Relaxed point defects in ZnMoO4 (P2/c)

Each is one defect in a periodic cell, named by the atoms that it adds and removes. Nearby atoms may have rearranged, and its site needn't be the most stable one. Unless it was free, the lattice is the bulk crystal's, which may come from another functional.

Ni in place of one Zn atom (Mo16NiO64Zn15, atomic moments summing to 2 μB), relaxed in r2SCAN:
96
Lattice="9.3536 -5.7418 -0.0013 -9.3536 -5.7418 0.0013 0.0201 -5.7418 -9.7385" pbc="T T T"
O -3.339 -14.951 -9.448
O 1.317 -14.99 -9.422
O -3.335 -9.204 -9.445
O 1.34 -9.204 -9.446
O -3.507 -12.184 -9.27
O 1.159 -12.192 -9.277
O 5.843 -12.192 -9.277
O 1.154 -6.416 -9.265
Ni 0.018 -16.298 -8.522
Mo -2.311 -13.266 -8.53
Mo 2.346 -13.267 -8.513
Zn -4.663 -10.398 -8.527
Zn 0.018 -10.397 -8.522
Zn 4.7 -10.397 -8.518
Mo -2.315 -7.517 -8.52
Mo 2.351 -7.518 -8.525
O -5.806 -12.193 -7.768
O -1.123 -12.191 -7.767
O 3.543 -12.186 -7.774
O -1.118 -6.415 -7.779
O -1.28 -14.989 -7.622
O -5.979 -9.211 -7.595
O -1.303 -9.202 -7.599
O 3.371 -9.204 -7.599
O 1.341 -13.735 -6.997
O -3.331 -7.993 -7.008
O 1.334 -7.994 -7.013
O 6.03 -8.016 -7.015
O 1.148 -5.004 -6.874
O -3.517 -10.769 -6.847
O 1.162 -10.766 -6.847
O 5.845 -10.778 -6.845
Zn 0.012 -12.549 -6.084
Mo -7.006 -9.699 -6.09
Mo -2.328 -9.697 -6.087
Mo 2.355 -9.697 -6.086
Mo 7.056 -9.704 -6.111
Zn -4.667 -6.812 -6.09
Zn 0.007 -6.821 -6.074
Zn 4.693 -6.831 -6.093
O -5.824 -10.791 -5.342
O -1.134 -10.777 -5.338
O 3.543 -10.779 -5.337
O -1.12 -5.046 -5.337
O -5.984 -8.012 -5.164
O -1.313 -8.011 -5.16
O 3.371 -8.015 -5.158
O 8.052 -8.012 -5.172
O -8.02 -9.223 -4.573
O -3.35 -9.223 -4.577
O 1.329 -9.219 -4.58
O 6.024 -9.223 -4.584
O 1.159 -12.188 -4.407
O -3.523 -6.452 -4.406
O 1.163 -6.457 -4.405
O 5.831 -6.45 -4.415
Zn -4.667 -10.424 -3.653
Zn 0.006 -10.406 -3.655
Zn 4.685 -10.386 -3.654
Mo -7.002 -7.526 -3.657
Mo 7.019 -7.536 -3.665
Zn 0.009 -4.665 -3.65
Mo -2.334 -7.525 -3.648
Mo 2.351 -7.537 -3.642
O -1.146 -12.199 -2.901
O -5.814 -6.453 -2.9
O 3.539 -6.451 -2.892
O -1.141 -6.444 -2.9
O -5.987 -9.225 -2.727
O -1.317 -9.22 -2.731
O 3.346 -9.224 -2.723
O -1.312 -3.476 -2.725
O -3.353 -8.01 -2.14
O 1.318 -8.013 -2.135
O 5.998 -8.013 -2.15
O 1.33 -2.271 -2.145
O 1.136 -10.788 -1.969
O -3.527 -5.036 -1.969
O 1.151 -5.036 -1.968
O 5.841 -5.047 -1.964
Mo -2.331 -9.698 -1.214
Mo 2.315 -9.706 -1.196
Zn -4.671 -6.811 -1.215
Zn 0.004 -6.807 -1.221
Zn 4.675 -6.831 -1.213
Mo -2.339 -3.954 -1.218
Mo 2.345 -3.956 -1.219
Zn 0.01 -1.08 -1.233
O -5.828 -5.038 -0.461
O -1.146 -5.024 -0.458
O 3.534 -5.03 -0.459
O -1.132 -10.743 -0.431
O -1.325 -7.992 -0.308
O 3.339 -8.018 -0.291
O -1.317 -2.251 -0.294
O 3.349 -2.253 -0.298

Ni in place of one Zn atom (Mo16NiO64Zn15, charge +2), loosely relaxed in r2SCAN:
96
Lattice="9.3536 -5.7418 -0.0013 -9.3536 -5.7418 0.0013 0.0201 -5.7418 -9.7385" pbc="T T T"
O -3.323 -14.95 -9.468
O 1.34 -9.159 -9.45
O -3.337 -9.169 -9.446
O 1.229 -15.066 -9.349
O -3.489 -12.187 -9.273
O 1.146 -12.186 -9.276
O 5.835 -12.206 -9.299
O 1.113 -6.315 -9.24
Mo -2.262 -13.251 -8.577
Ni 0.021 -16.332 -8.528
Mo 2.3 -13.256 -8.478
Zn -4.648 -10.383 -8.531
Zn 0.022 -10.359 -8.528
Zn 4.691 -10.385 -8.525
Mo -2.303 -7.498 -8.54
Mo 2.346 -7.498 -8.517
O -5.795 -12.204 -7.757
O -1.105 -12.183 -7.779
O 3.529 -12.195 -7.783
O -1.073 -6.312 -7.821
O -1.185 -15.063 -7.705
O -5.99 -9.214 -7.586
O -1.299 -9.158 -7.61
O 3.379 -9.171 -7.613
O 1.314 -13.721 -6.979
O 6.127 -8.067 -7.041
O -3.302 -7.955 -7.016
O 1.331 -7.973 -7.024
O 1.079 -4.967 -6.973
O -3.508 -10.765 -6.866
O 5.86 -10.792 -6.87
O 1.174 -10.741 -6.86
Zn -0.013 -12.525 -6.07
Mo -7.01 -9.694 -6.096
Mo -2.324 -9.697 -6.095
Mo 2.376 -9.694 -6.092
Mo 7.041 -9.727 -6.1
Zn 4.734 -6.868 -6.111
Zn -4.681 -6.833 -6.094
Zn -0.003 -6.818 -6.084
O -5.861 -10.807 -5.361
O -1.125 -10.772 -5.354
O 3.557 -10.796 -5.363
O -1.114 -5.059 -5.357
O -6.003 -8.052 -5.188
O -1.305 -8.012 -5.164
O 3.381 -8.017 -5.165
O 8.055 -8.031 -5.168
O 6.025 -9.268 -4.607
O -8.028 -9.232 -4.587
O -3.346 -9.241 -4.588
O 1.348 -9.219 -4.582
O 1.166 -12.185 -4.407
O -3.527 -6.477 -4.405
O 5.836 -6.48 -4.436
O 1.174 -6.438 -4.427
Zn -4.663 -10.456 -3.656
Zn 0.018 -10.407 -3.664
Zn 4.694 -10.446 -3.664
Mo -7.013 -7.537 -3.66
Mo -2.316 -7.534 -3.659
Mo 2.332 -7.537 -3.662
Mo 7.041 -7.535 -3.657
Zn 0.002 -4.663 -3.651
O -1.151 -12.18 -2.892
O -5.804 -6.479 -2.913
O 3.539 -6.486 -2.88
O -1.143 -6.439 -2.912
O 3.354 -9.276 -2.714
O -5.985 -9.244 -2.73
O -1.305 -9.229 -2.731
O -1.325 -3.475 -2.737
O 1.318 -8.033 -2.153
O 5.994 -8.015 -2.155
O 1.328 -2.275 -2.154
O -3.329 -8.049 -2.129
O 1.135 -10.8 -1.962
O -3.534 -5.053 -1.956
O 5.883 -5.065 -1.952
O 1.147 -5.037 -1.963
Mo -2.323 -9.689 -1.22
Mo 2.34 -9.729 -1.222
Zn 4.639 -6.868 -1.203
Zn -4.651 -6.832 -1.224
Zn 0.034 -6.784 -1.246
Mo 2.345 -3.958 -1.224
Mo -2.354 -3.95 -1.227
Zn 0.029 -1.078 -1.239
O -1.154 -4.997 -0.456
O -5.837 -5.055 -0.449
O 3.531 -5.023 -0.45
O -1.057 -10.699 -0.342
O 3.244 -8.073 -0.279
O -6.029 -7.956 -0.3
O -1.296 -7.972 -0.338
O -1.309 -2.227 -0.296

Ni in place of one Zn atom (Mo16NiO64Zn15, charge +4), loosely relaxed in r2SCAN:
96
Lattice="9.3536 -5.7418 -0.0013 -9.3536 -5.7418 0.0013 0.0201 -5.7418 -9.7385" pbc="T T T"
O -3.379 -14.89 -9.468
O 1.241 -14.975 -9.351
O -3.45 -9.24 -9.435
O 1.339 -9.142 -9.415
O 5.88 -12.216 -9.3
O -3.534 -12.144 -9.252
O 1.16 -12.129 -9.275
O 0.591 -6.446 -8.961
Mo -2.547 -7.861 -8.694
Mo -2.291 -13.202 -8.556
Zn 4.808 -10.525 -8.58
Ni 0.018 -16.151 -8.522
Mo 2.327 -13.202 -8.488
Zn -4.77 -10.525 -8.466
Zn 0.019 -10.388 -8.522
Mo 2.584 -7.862 -8.35
O -0.555 -6.447 -8.085
O -1.123 -12.129 -7.77
O 3.572 -12.145 -7.794
O -1.204 -14.975 -7.694
O -5.843 -12.216 -7.745
O 3.488 -9.241 -7.61
O -5.938 -9.149 -7.576
O -1.302 -9.143 -7.63
O 1.354 -13.65 -6.984
O 6.096 -8.032 -7.019
O -3.272 -7.877 -6.998
O 1.115 -4.84 -6.999
O 5.91 -10.799 -6.889
O -3.503 -10.712 -6.852
O 1.356 -8.059 -6.939
O 1.202 -10.74 -6.848
Zn -0.022 -12.54 -6.078
Mo -2.307 -9.682 -6.056
Mo 7.05 -9.709 -6.109
Mo -6.966 -9.64 -6.098
Zn -4.69 -6.786 -6.067
Zn 0.04 -6.837 -6.067
Zn 4.715 -6.832 -6.069
Mo 2.275 -9.714 -5.924
O -1.082 -5.083 -5.457
O -5.844 -10.798 -5.368
O -1.125 -10.781 -5.34
O 3.551 -10.792 -5.334
O -6.002 -8.014 -5.174
O -1.294 -8.004 -5.177
O 8.041 -8.012 -5.175
O 3.365 -8.052 -5.134
O 6.037 -9.269 -4.602
O -8.013 -9.202 -4.586
O -3.337 -9.222 -4.578
O 1.29 -9.305 -4.477
O 1.136 -12.161 -4.387
O -3.51 -6.456 -4.396
O 1.196 -6.47 -4.43
O 5.823 -6.438 -4.426
Zn -4.668 -10.394 -3.652
Zn 4.686 -10.445 -3.655
Mo -2.299 -7.513 -3.658
Mo 7.002 -7.525 -3.696
Zn 0.092 -4.746 -3.742
Zn -0.076 -10.487 -3.566
Mo -7.038 -7.514 -3.648
Mo 2.367 -7.525 -3.611
O -1.179 -12.211 -2.878
O -5.827 -6.456 -2.91
O -1.118 -6.42 -2.922
O 3.547 -6.438 -2.882
O -1.274 -3.564 -2.829
O 3.334 -9.27 -2.706
O -5.999 -9.221 -2.727
O -1.323 -9.201 -2.721
O 6.005 -8.051 -2.173
O -3.335 -8.013 -2.131
O 1.329 -8.013 -2.133
O 1.31 -2.262 -2.131
O -3.534 -5.05 -1.973
O 1.141 -5.038 -1.967
O 1.098 -10.825 -1.85
O 5.861 -5.056 -1.937
Mo -2.259 -3.973 -1.383
Mo 2.323 -3.94 -1.251
Mo 2.32 -9.71 -1.2
Mo -2.37 -9.639 -1.207
Zn -4.648 -6.786 -1.238
Zn 0.038 -6.797 -1.229
Zn 4.653 -6.831 -1.237
Zn -0.026 -1.095 -1.24
O -1.185 -4.998 -0.458
O 3.519 -4.97 -0.454
O -5.894 -5.057 -0.416
O -1.34 -2.318 -0.368
O -1.098 -10.581 -0.307
O 3.274 -8.033 -0.289
O -6.066 -7.878 -0.306
O -1.338 -7.908 -0.322

Ni in place of one Zn atom (Mo16NiO64Zn15, charge -1, atomic moments summing to 1 μB), loosely relaxed in r2SCAN:
96
Lattice="9.3536 -5.7418 -0.0013 -9.3536 -5.7418 0.0013 0.0201 -5.7418 -9.7385" pbc="T T T"
O -3.335 -9.21 -9.456
O 1.336 -9.203 -9.451
O 1.331 -14.983 -9.432
O -3.336 -14.944 -9.444
O -3.502 -12.182 -9.281
O 1.164 -12.194 -9.278
O 5.83 -12.169 -9.26
O 1.154 -6.422 -9.278
Ni 0.011 -16.322 -8.517
Mo -2.316 -13.264 -8.533
Mo 2.36 -13.264 -8.516
Zn -4.665 -10.401 -8.528
Zn 0.021 -10.399 -8.525
Zn 4.709 -10.408 -8.517
Mo -2.316 -7.531 -8.533
Mo 2.358 -7.525 -8.521
O -5.789 -12.17 -7.787
O -1.118 -12.195 -7.773
O 3.547 -12.181 -7.766
O -1.114 -6.435 -7.761
O -1.287 -14.99 -7.622
O -5.977 -9.202 -7.606
O -1.298 -9.211 -7.598
O 3.379 -9.208 -7.596
O 1.343 -13.733 -7.002
O -3.337 -8.012 -6.999
O 1.336 -7.989 -7.004
O 6.031 -8.012 -7.018
O 1.162 -10.765 -6.854
O 1.152 -4.997 -6.887
O -3.521 -10.779 -6.846
O 5.845 -10.773 -6.834
Zn 0.015 -12.538 -6.091
Mo -7.01 -9.69 -6.1
Mo -2.333 -9.687 -6.092
Mo 2.356 -9.692 -6.09
Mo 7.064 -9.701 -6.108
Zn -4.647 -6.813 -6.089
Zn 0 -6.82 -6.069
Zn 4.689 -6.812 -6.112
O -5.825 -10.78 -5.348
O -1.135 -10.775 -5.341
O 3.544 -10.773 -5.339
O -1.11 -5.047 -5.33
O -5.978 -8.006 -5.17
O -1.309 -8.018 -5.151
O 3.381 -8.007 -5.163
O 8.057 -8.01 -5.181
O -8.023 -9.222 -4.587
O -3.352 -9.22 -4.567
O 1.331 -9.216 -4.583
O 6.028 -9.218 -4.574
O 1.16 -12.189 -4.417
O 1.17 -6.464 -4.407
O 5.829 -6.45 -4.42
O -3.519 -6.445 -4.403
Zn -4.669 -10.418 -3.655
Zn 0.003 -10.407 -3.664
Zn 4.687 -10.382 -3.656
Mo -6.998 -7.526 -3.663
Mo 7.017 -7.538 -3.672
Mo -2.335 -7.529 -3.647
Mo 2.368 -7.537 -3.643
Zn 0.02 -4.672 -3.648
O -1.145 -12.202 -2.906
O -5.813 -6.443 -2.908
O -1.136 -6.45 -2.897
O 3.551 -6.445 -2.894
O -5.983 -9.217 -2.74
O -1.312 -9.223 -2.719
O 3.35 -9.214 -2.742
O -1.305 -3.476 -2.732
O 6 -8.01 -2.153
O 1.329 -2.269 -2.159
O -3.355 -8.006 -2.137
O 1.325 -8.009 -2.133
O 1.133 -10.785 -1.984
O -3.521 -5.032 -1.974
O 1.159 -5.032 -1.969
O 5.841 -5.043 -1.963
Mo -2.328 -9.697 -1.209
Mo 2.311 -9.698 -1.203
Zn -4.681 -6.804 -1.218
Zn 0.009 -6.804 -1.221
Zn 4.694 -6.816 -1.201
Mo -2.33 -3.951 -1.224
Mo 2.352 -3.941 -1.218
Zn 0.027 -1.064 -1.237
O -5.821 -5.026 -0.476
O -1.136 -5.025 -0.461
O 3.538 -5.028 -0.46
O -1.135 -10.743 -0.422
O -1.319 -7.997 -0.311
O 3.351 -8.006 -0.293
O 3.355 -2.259 -0.313
O -1.31 -2.246 -0.31

Ni in place of one Zn atom (Mo16NiO64Zn15, charge +1, atomic moments summing to 1 μB), relaxed in r2SCAN:
96
Lattice="9.3536 -5.7418 -0.0013 -9.3536 -5.7418 0.0013 0.0201 -5.7418 -9.7385" pbc="T T T"
O -3.331 -14.944 -9.452
O 1.337 -9.174 -9.452
O 1.308 -14.99 -9.414
O -3.335 -9.201 -9.448
O -3.493 -12.185 -9.269
O 1.163 -12.168 -9.288
O 5.843 -12.191 -9.278
O 1.126 -6.355 -9.235
Ni 0.015 -16.292 -8.511
Mo -2.283 -13.255 -8.547
Mo 2.338 -13.248 -8.523
Zn -4.653 -10.392 -8.526
Zn 0.025 -10.382 -8.527
Zn 4.695 -10.394 -8.517
Mo -2.32 -7.522 -8.521
Mo 2.343 -7.499 -8.524
O -5.806 -12.192 -7.763
O -1.109 -12.185 -7.769
O 3.543 -12.18 -7.78
O -1.12 -6.423 -7.769
O -1.235 -15.033 -7.66
O -5.981 -9.204 -7.598
O -1.31 -9.211 -7.595
O 3.376 -9.183 -7.609
O 1.335 -13.713 -7.009
O -3.336 -8.005 -7.007
O 1.333 -7.981 -7.018
O 6.085 -8.044 -7.024
O 1.074 -4.941 -6.975
O 1.171 -10.752 -6.853
O -3.523 -10.788 -6.844
O 5.852 -10.788 -6.849
Zn 0.01 -12.538 -6.082
Mo -7.017 -9.673 -6.111
Mo -2.331 -9.713 -6.086
Mo 2.367 -9.691 -6.091
Mo 7.047 -9.719 -6.1
Zn -4.674 -6.827 -6.094
Zn -0.005 -6.839 -6.072
Zn 4.72 -6.847 -6.108
O -5.87 -10.792 -5.372
O -1.132 -10.783 -5.334
O 3.552 -10.781 -5.348
O -1.117 -5.057 -5.346
O -6.001 -8.037 -5.188
O -1.317 -8.029 -5.154
O 3.382 -8.007 -5.164
O 8.06 -8.019 -5.166
O -8.032 -9.219 -4.595
O -3.352 -9.246 -4.567
O 1.34 -9.211 -4.585
O 6.029 -9.244 -4.595
O 1.165 -12.183 -4.409
O -3.529 -6.475 -4.401
O 5.837 -6.467 -4.421
O 1.169 -6.446 -4.427
Zn -4.672 -10.448 -3.654
Zn 0.021 -10.405 -3.659
Zn 4.679 -10.393 -3.653
Mo -7.007 -7.528 -3.658
Mo -2.331 -7.539 -3.652
Mo 2.354 -7.526 -3.654
Mo 7.042 -7.53 -3.658
Zn 0.009 -4.669 -3.656
O -1.143 -12.183 -2.878
O -5.804 -6.463 -2.914
O -1.144 -6.452 -2.909
O 3.548 -6.444 -2.898
O -5.985 -9.228 -2.737
O -1.303 -9.231 -2.711
O 3.349 -9.222 -2.725
O -1.312 -3.475 -2.734
O 6.004 -8.014 -2.155
O 1.33 -2.264 -2.153
O -3.334 -8.042 -2.118
O 1.326 -8.006 -2.148
O 1.142 -10.788 -1.965
O -3.525 -5.043 -1.972
O 1.153 -5.025 -1.974
O 5.885 -5.061 -1.936
Mo -2.318 -9.685 -1.199
Mo 2.324 -9.704 -1.202
Zn -4.658 -6.808 -1.22
Zn 0.023 -6.788 -1.239
Zn 4.677 -6.839 -1.215
Mo -2.34 -3.953 -1.225
Mo 2.346 -3.947 -1.224
Zn 0.019 -1.083 -1.218
O -5.824 -5.031 -0.459
O -1.144 -5.016 -0.464
O 3.536 -5.009 -0.456
O -1.065 -10.687 -0.319
O -6.022 -7.961 -0.304
O -1.303 -7.975 -0.314
O 3.326 -8.014 -0.296
O -1.317 -2.246 -0.292

Ni in place of one Zn atom (Mo16NiO64Zn15, charge +3, atomic moments summing to 2.7 μB), relaxed in r2SCAN:
96
Lattice="9.3536 -5.7418 -0.0013 -9.3536 -5.7418 0.0013 0.0201 -5.7418 -9.7385" pbc="T T T"
O 1.363 -9.202 -9.457
O -3.234 -14.957 -9.4
O -3.36 -9.195 -9.447
O 1.205 -15.061 -9.333
O -3.505 -12.16 -9.292
O 1.153 -12.195 -9.274
O 5.831 -12.198 -9.278
O 1.156 -6.401 -9.27
Mo -2.296 -13.223 -8.587
Zn 4.711 -10.38 -8.552
Ni 0.021 -16.334 -8.528
Mo 2.337 -13.224 -8.467
Zn -4.668 -10.385 -8.508
Zn 0.023 -10.359 -8.53
Mo -2.322 -7.517 -8.527
Mo 2.366 -7.518 -8.529
O -5.787 -12.198 -7.779
O -1.111 -12.191 -7.785
O 3.547 -12.159 -7.768
O -1.108 -6.394 -7.792
O -1.166 -15.054 -7.719
O -6.075 -9.217 -7.655
O -1.319 -9.2 -7.601
O 3.402 -9.196 -7.609
O 1.28 -13.715 -6.995
O -3.34 -7.999 -7.006
O 1.348 -7.993 -7.03
O 6.129 -8.043 -7.028
O 1.062 -4.987 -6.974
O 5.89 -10.747 -6.882
O -3.529 -10.789 -6.847
O 1.176 -10.75 -6.85
Zn -0.016 -12.499 -6.065
Mo -7.059 -9.69 -6.083
Mo -2.336 -9.713 -6.094
Mo 2.388 -9.697 -6.106
Zn -4.68 -6.849 -6.086
Zn -0.007 -6.834 -6.106
Zn 4.73 -6.838 -6.117
Mo 6.957 -9.675 -5.988
O -5.876 -10.781 -5.387
O 3.567 -10.801 -5.365
O -1.131 -10.781 -5.344
O -1.147 -5.009 -5.35
O -6.035 -8.055 -5.212
O -1.304 -8.017 -5.163
O 3.378 -7.99 -5.19
O 8.026 -8.011 -5.157
O -8.062 -9.232 -4.59
O -3.342 -9.243 -4.567
O 1.369 -9.205 -4.577
O 5.953 -9.267 -4.547
O 1.157 -6.406 -4.453
O 1.163 -12.186 -4.394
O -3.525 -6.481 -4.413
O 5.835 -6.471 -4.404
Zn -4.665 -10.453 -3.656
Zn 4.689 -10.549 -3.661
Zn 0.045 -10.415 -3.684
Mo -7.019 -7.544 -3.65
Mo -2.313 -7.544 -3.668
Mo 2.325 -7.502 -3.712
Mo 7.048 -7.501 -3.607
Zn -0.027 -4.671 -3.633
O -1.137 -12.148 -2.864
O -5.805 -6.483 -2.905
O 3.54 -6.475 -2.914
O -1.141 -6.445 -2.925
O 3.422 -9.271 -2.773
O -5.989 -9.243 -2.75
O -1.268 -9.231 -2.727
O -1.348 -3.463 -2.74
O 1.35 -8.014 -2.161
O 1.327 -2.276 -2.155
O -3.297 -8.056 -2.106
O 5.995 -7.99 -2.129
O 1.168 -10.752 -1.968
O -3.546 -5.061 -1.953
O 1.153 -5.041 -1.974
O 5.899 -5.038 -1.929
Mo 2.42 -9.679 -1.333
Zn 0.036 -6.763 -1.252
Mo -2.27 -9.689 -1.233
Zn -4.652 -6.857 -1.234
Zn 4.643 -6.838 -1.2
Mo -2.367 -3.956 -1.212
Mo 2.359 -3.973 -1.225
Zn 0.027 -1.095 -1.209
O -1.155 -5.009 -0.468
O 3.552 -5.05 -0.472
O -5.868 -5.008 -0.436
O -1.038 -10.728 -0.344
O -1.259 -7.974 -0.322
O 3.242 -8.047 -0.29
O -1.326 -2.252 -0.288
O 3.365 -2.262 -0.311

Ni in place of one Zn atom (Mo16NiO64Zn15, charge +4), loosely relaxed in HSE06:
96
Lattice="9.3536 -5.7418 -0.0013 -9.3536 -5.7418 0.0013 0.0201 -5.7418 -9.7385" pbc="T T T"
O -3.364 -14.888 -9.478
O 1.237 -14.968 -9.359
O -3.476 -9.248 -9.44
O 1.353 -9.123 -9.424
O 5.884 -12.241 -9.291
O 1.17 -12.138 -9.263
O -3.522 -12.163 -9.228
O 0.568 -6.394 -8.948
Mo -2.586 -7.896 -8.699
Zn 4.823 -10.539 -8.595
Ni 0.018 -16.13 -8.523
Mo -2.287 -13.205 -8.55
Mo 2.322 -13.205 -8.495
Zn 0.019 -10.357 -8.523
Zn -4.785 -10.538 -8.45
Mo 2.623 -7.897 -8.345
O -0.532 -6.394 -8.097
O -5.846 -12.242 -7.755
O 3.559 -12.163 -7.818
O -1.133 -12.138 -7.784
O -1.201 -14.969 -7.686
O 3.512 -9.249 -7.604
O -5.952 -9.147 -7.565
O -1.316 -9.124 -7.621
O 1.371 -13.646 -6.996
O -8.239 -10.548 -7.015
O 1.379 -8.064 -6.961
O 6.111 -8.042 -7.027
O -3.273 -7.886 -7.012
O 5.934 -10.788 -6.881
O -3.486 -10.692 -6.834
O 1.219 -10.712 -6.837
Zn -0.016 -12.56 -6.083
Mo -2.302 -9.676 -6.054
Mo 7.054 -9.705 -6.117
Mo -6.975 -9.634 -6.105
Zn 0.043 -6.852 -6.068
Zn 4.727 -6.868 -6.06
Zn -4.7 -6.807 -6.065
Mo 2.274 -9.704 -5.917
O -1.094 -5.064 -5.465
O -5.873 -10.784 -5.392
O -1.13 -10.762 -5.359
O 3.537 -10.775 -5.347
O -6.015 -8.023 -5.168
O -1.305 -8.004 -5.166
O 8.034 -8.01 -5.164
O 3.348 -8.059 -5.12
O 6.052 -9.264 -4.619
O -8.007 -9.198 -4.601
O -3.322 -9.219 -4.587
O 1.302 -9.313 -4.481
O 1.151 -12.179 -4.374
O -3.498 -6.475 -4.379
O 1.205 -6.49 -4.414
O 5.837 -6.451 -4.413
Zn -4.668 -10.374 -3.653
Zn 4.685 -10.42 -3.654
Mo -7.036 -7.521 -3.654
Mo -2.302 -7.521 -3.652
Mo 7.006 -7.531 -3.706
Zn 0.098 -4.737 -3.749
Zn -0.082 -10.48 -3.557
Mo 2.363 -7.531 -3.602
O -1.188 -12.233 -2.893
O -5.839 -6.475 -2.928
O 3.533 -6.452 -2.896
O -1.134 -6.438 -2.934
O -1.286 -3.572 -2.824
O 3.319 -9.265 -2.688
O -6.015 -9.219 -2.718
O -1.33 -9.198 -2.705
O 6.022 -8.058 -2.188
O -3.323 -8.022 -2.138
O 1.336 -8.01 -2.144
O 1.321 -2.262 -2.142
O -3.521 -5.032 -1.958
O 1.147 -5.019 -1.947
O 5.889 -5.041 -1.914
O 1.11 -10.806 -1.841
Mo -2.258 -3.962 -1.389
Mo 2.319 -3.934 -1.253
Mo 2.317 -9.706 -1.191
Mo -2.361 -9.633 -1.2
Zn 4.642 -6.868 -1.247
Zn -4.638 -6.807 -1.241
Zn 0.032 -6.817 -1.224
Zn -0.027 -1.11 -1.238
O -1.203 -4.972 -0.468
O 3.502 -4.951 -0.472
O -5.918 -5.046 -0.424
O -1.097 -10.548 -0.291
O 3.259 -8.043 -0.281
O -6.064 -7.887 -0.294
O -1.355 -7.905 -0.311
O -1.362 -2.323 -0.346

Ni in place of one Zn atom (Mo16NiO64Zn15, charge +3, atomic moments summing to 1.1 μB), loosely relaxed in HSE06:
96
Lattice="9.3536 -5.7418 -0.0013 -9.3536 -5.7418 0.0013 0.0201 -5.7418 -9.7385" pbc="T T T"
O -3.372 -14.908 -9.474
O 1.309 -14.939 -9.405
O -3.476 -9.26 -9.439
O 1.347 -9.116 -9.409
O 5.885 -12.251 -9.299
O 1.184 -12.161 -9.255
O -3.527 -12.164 -9.243
O 0.553 -6.499 -8.94
Mo -2.595 -7.911 -8.704
Zn 4.83 -10.553 -8.595
Ni 0.019 -16.109 -8.522
Mo -2.324 -13.229 -8.534
Mo 2.358 -13.229 -8.511
Zn 0.019 -10.378 -8.523
Zn -4.793 -10.553 -8.449
Mo 2.631 -7.912 -8.341
O -0.513 -6.499 -8.106
O -1.148 -12.162 -7.791
O 3.564 -12.165 -7.804
O -5.848 -12.251 -7.748
O -1.272 -14.94 -7.639
O 3.512 -9.261 -7.606
O -5.944 -9.166 -7.569
O -1.31 -9.117 -7.636
O 1.385 -13.699 -7.011
O 6.041 -8.004 -7.023
O -3.277 -7.874 -7.028
O 5.918 -10.78 -6.87
O 1.391 -8.08 -6.943
O 1.22 -4.944 -6.855
O -3.468 -10.663 -6.846
O 1.214 -10.726 -6.841
Zn 0.008 -12.591 -6.109
Mo -6.95 -9.665 -6.083
Mo -2.289 -9.654 -6.053
Mo 7.069 -9.697 -6.134
Zn -4.69 -6.769 -6.056
Zn 4.691 -6.852 -6.038
Zn 0.075 -6.842 -6.043
Mo 2.249 -9.7 -5.907
O -1.097 -5.053 -5.452
O -1.132 -10.756 -5.368
O -5.79 -10.767 -5.343
O 3.527 -10.755 -5.336
O -1.307 -7.984 -5.179
O 8.035 -8.009 -5.186
O 3.335 -8.061 -5.107
O -5.986 -7.981 -5.136
O -7.983 -9.193 -4.583
O -3.316 -9.186 -4.598
O 6.052 -9.224 -4.613
O 1.277 -9.325 -4.481
O 1.145 -12.181 -4.393
O 1.201 -6.503 -4.381
O -3.483 -6.433 -4.39
O 5.846 -6.431 -4.424
Zn 0.122 -4.747 -3.755
Zn 4.686 -10.368 -3.654
Zn -4.667 -10.318 -3.652
Mo -7.025 -7.5 -3.656
Mo 6.99 -7.534 -3.734
Zn -0.104 -10.489 -3.552
Mo -2.313 -7.499 -3.65
Mo 2.379 -7.534 -3.574
O -1.184 -12.246 -2.927
O -5.854 -6.434 -2.916
O -1.128 -6.44 -2.916
O 3.525 -6.432 -2.884
O -1.26 -3.585 -2.825
O -6.02 -9.187 -2.707
O -1.353 -9.193 -2.722
O 3.319 -9.225 -2.694
O 6.035 -8.061 -2.201
O -3.352 -7.98 -2.171
O 1.334 -8.008 -2.122
O 1.323 -2.243 -2.129
O -3.511 -5.013 -1.969
O 5.807 -5.024 -1.962
O 1.113 -10.794 -1.853
O 1.148 -5.014 -1.938
Mo -2.233 -3.959 -1.399
Zn 4.678 -6.852 -1.269
Mo 2.307 -3.913 -1.254
Zn -0.059 -1.101 -1.264
Mo -2.385 -9.665 -1.222
Mo 2.303 -9.697 -1.174
Zn -4.649 -6.77 -1.25
Zn 0.006 -6.85 -1.198
O -1.203 -10.687 -0.452
O -1.198 -4.985 -0.464
O 3.484 -4.922 -0.461
O -5.902 -5.039 -0.435
O -1.375 -2.339 -0.364
O -1.369 -7.959 -0.296
O 3.328 -8.004 -0.286
O -6.06 -7.875 -0.278
